Relaxed crystal structures

InTiSbO6 (P312), relaxed in r2SCAN:
{"group": "P312", "cell": {"a": 5.147, "c": 4.583}, "sites": [["In", "1a", 0, 0, 0], ["Ti", "1d", "1/3", "2/3", 0.5], ["Sb", "1f", "2/3", "1/3", 0.5], ["O", "6l", 0.3529, -0.0026, 0.2691]]}

LaInTi2Sb2O12 (P312), relaxed in r2SCAN:
{"group": "P312", "cell": {"a": 5.19, "c": 9.75}, "sites": [["La", "1a", 0, 0, 0], ["In", "1b", 0, 0, 0.5], ["Ti", "2h", "1/3", "2/3", 0.2633], ["Sb", "2i", "2/3", "1/3", 0.2679], ["O", "6l", 0.379, -0.0019, 0.1523], ["O", "6l", 0.0022, -0.348, 0.3725]]}

LaTiSbO6 (P2/m), relaxed in r2SCAN:
{"group": "P2/m", "cell": {"a": 5.218, "b": 9.056, "c": 5.194, "beta": 89.46}, "sites": [["La", "1a", 0, 0, 0], ["La", "1e", 0.5, 0.5, 0], ["Ti", "2k", 0, 0.3417, 0.5], ["Sb", "2l", 0.5, 0.1703, 0.5], ["O", "2m", 0.3722, 0, 0.2886], ["O", "2n", 0.8828, 0.5, 0.2882], ["O", "4o", 0.8136, 0.1868, 0.29], ["O", "4o", 0.3126, 0.3153, 0.289]]}

LaTiSbO6 (P2/c), relaxed in r2SCAN:
{"group": "P2/c", "cell": {"a": 5.195, "b": 9.037, "c": 5.218, "beta": 90.95}, "sites": [["La", "2e", 0, 0.2274, 0.25], ["Ti", "2f", 0.5, 0.9259, 0.25], ["Sb", "2f", 0.5, 0.5877, 0.25], ["O", "4g", 0.2896, 0.7509, 0.1188], ["O", "4g", 0.286, 0.055, 0.0535], ["O", "4g", 0.2901, 0.4326, 0.067]]}

LaInTi2Sb2O12 (P2/c), relaxed in r2SCAN:
{"group": "P2/c", "cell": {"a": 9.751, "b": 8.961, "c": 5.191, "beta": 91.53}, "sites": [["La", "2e", 0, 0.2114, 0.25], ["In", "2f", 0.5, 0.2482, 0.25], ["Ti", "4g", 0.2693, 0.9275, 0.2289], ["Sb", "4g", 0.2616, 0.5885, 0.2576], ["O", "4g", 0.1515, 0.7505, 0.1183], ["O", "4g", 0.1499, 0.0469, 0.0247], ["O", "4g", 0.152, 0.4309, 0.0733], ["O", "4g", 0.3721, 0.7533, 0.402], ["O", "4g", 0.3719, 0.0756, 0.4116], ["O", "4g", 0.3725, 0.4268, 0.4345]]}

LaTiSbO6 (P2/m), relaxed in r2SCAN:
{"group": "P2/m", "cell": {"a": 5.228, "b": 18.055, "c": 5.22, "beta": 91.33}, "sites": [["La", "1a", 0, 0, 0], ["La", "2j", 0.5, 0.2255, 0], ["La", "1b", 0, 0.5, 0], ["Ti", "2l", 0.5, 0.0802, 0.5], ["Ti", "2k", 0, 0.1562, 0.5], ["Sb", "2k", 0, 0.3265, 0.5], ["Sb", "2l", 0.5, 0.4139, 0.5], ["O", "2m", 0.3687, 0, 0.2941], ["O", "4o", 0.8034, 0.0942, 0.2831], ["O", "4o", 0.3008, 0.1523, 0.2934], ["O", "4o", 0.8619, 0.2487, 0.2887], ["O", "4o", 0.3096, 0.3428, 0.2834], ["O", "4o", 0.816, 0.4088, 0.2961], ["O", "2n", 0.3768, 0.5, 0.2856]]}

LaTiSbO6 (P-1), relaxed in r2SCAN:
{"group": "P-1", "cell": {"a": 5.233, "b": 18.004, "c": 7.358, "alpha": 51.56, "beta": 70.05, "gamma": 89.47}, "sites": [["La", "2i", 0.2642, 0.0976, 0.507], ["La", "2i", 0.753, 0.3607, 0.5202], ["Ti", "2i", 0.5453, 0.0847, -0.0202], ["Ti", "2i", 0.0317, 0.1563, -0.0031], ["Sb", "2i", 0.0086, 0.3261, 0.0034], ["Sb", "2i", 0.5094, 0.4149, -0.0007], ["O", "2i", 0.4708, 0.0547, 0.7945], ["O", "2i", 0.9479, 0.1421, 0.7869], ["O", "2i", 0.8709, 0.9563, 0.7835], ["O", "2i", 0.4447, 0.2091, 0.7939], ["O", "2i", 0.3652, 0.9099, 0.7812], ["O", "2i", 0.9887, 0.3006, 0.7878], ["O", "2i", 0.9513, 0.805, 0.7889], ["O", "2i", 0.4277, 0.3956, 0.7854], ["O", "2i", 0.4087, 0.7133, 0.7847], ["O", "2i", 0.9239, 0.4585, 0.7922], ["O", "2i", 0.9059, 0.6437, 0.798], ["O", "2i", 0.4795, 0.5537, 0.786]]}

LaTiSbO6 (P-1), relaxed in HSEsol:
{"group": "P-1", "cell": {"a": 5.185, "b": 17.828, "c": 7.283, "alpha": 51.61, "beta": 70.07, "gamma": 89.45}, "sites": [["La", "2i", 0.2632, 0.0966, 0.5083], ["La", "2i", 0.753, 0.3602, 0.5201], ["Ti", "2i", 0.5451, 0.0839, -0.0173], ["Ti", "2i", 0.0339, 0.1566, -0.0042], ["Sb", "2i", 0.0094, 0.3262, 0.0028], ["Sb", "2i", 0.5102, 0.415, -0.0013], ["O", "2i", 0.47, 0.0545, 0.7953], ["O", "2i", 0.9478, 0.1418, 0.7879], ["O", "2i", 0.8689, 0.9561, 0.7832], ["O", "2i", 0.4445, 0.2087, 0.7945], ["O", "2i", 0.3636, 0.9107, 0.7801], ["O", "2i", 0.989, 0.3002, 0.7877], ["O", "2i", 0.9495, 0.8049, 0.7904], ["O", "2i", 0.4283, 0.3952, 0.7854], ["O", "2i", 0.4072, 0.7131, 0.7861], ["O", "2i", 0.9245, 0.4585, 0.7923], ["O", "2i", 0.9049, 0.6433, 0.7991], ["O", "2i", 0.4781, 0.5534, 0.7868]]}

NdTiSbO6 (P-1), relaxed in HSEsol:
{"group": "P-1", "cell": {"a": 5.179, "b": 17.739, "c": 7.173, "alpha": 51.32, "beta": 69.81, "gamma": 89.39}, "sites": [["Nd", "2i", 0.262, 0.0936, 0.5087], ["Nd", "2i", 0.7545, 0.3645, 0.5172], ["Ti", "2i", 0.5538, 0.0851, -0.0241], ["Ti", "2i", 0.0434, 0.1572, -0.0107], ["Sb", "2i", 0.0061, 0.3247, 0.006], ["Sb", "2i", 0.5063, 0.4137, 0.0025], ["O", "2i", 0.4701, 0.0554, 0.7909], ["O", "2i", 0.9598, 0.1393, 0.7826], ["O", "2i", 0.8634, 0.9562, 0.781], ["O", "2i", 0.4555, 0.2112, 0.7864], ["O", "2i", 0.3571, 0.9103, 0.7809], ["O", "2i", 0.991, 0.3009, 0.7823], ["O", "2i", 0.9433, 0.8056, 0.7882], ["O", "2i", 0.4277, 0.3962, 0.7813], ["O", "2i", 0.4135, 0.7162, 0.7821], ["O", "2i", 0.9233, 0.4587, 0.7904], ["O", "2i", 0.9118, 0.6435, 0.7935], ["O", "2i", 0.4761, 0.5539, 0.7836]]}

NdTiSbO6 (P-1), relaxed in r2SCAN:
{"group": "P-1", "cell": {"a": 5.227, "b": 17.908, "c": 7.241, "alpha": 51.25, "beta": 69.78, "gamma": 89.39}, "sites": [["Nd", "2i", 0.2629, 0.0943, 0.5074], ["Nd", "2i", 0.7544, 0.3649, 0.5175], ["Ti", "2i", 0.5542, 0.0859, -0.0272], ["Ti", "2i", 0.0417, 0.157, -0.0101], ["Sb", "2i", 0.0051, 0.3245, 0.0068], ["Sb", "2i", 0.5052, 0.4135, 0.0033], ["O", "2i", 0.471, 0.0556, 0.7899], ["O", "2i", 0.9604, 0.1396, 0.7812], ["O", "2i", 0.865, 0.9564, 0.781], ["O", "2i", 0.4559, 0.2116, 0.7856], ["O", "2i", 0.3582, 0.9097, 0.7816], ["O", "2i", 0.9909, 0.3013, 0.7821], ["O", "2i", 0.9449, 0.8058, 0.7866], ["O", "2i", 0.4271, 0.3965, 0.7813], ["O", "2i", 0.4153, 0.7167, 0.7803], ["O", "2i", 0.9224, 0.4587, 0.7904], ["O", "2i", 0.9131, 0.6438, 0.7921], ["O", "2i", 0.477, 0.5542, 0.7828]]}
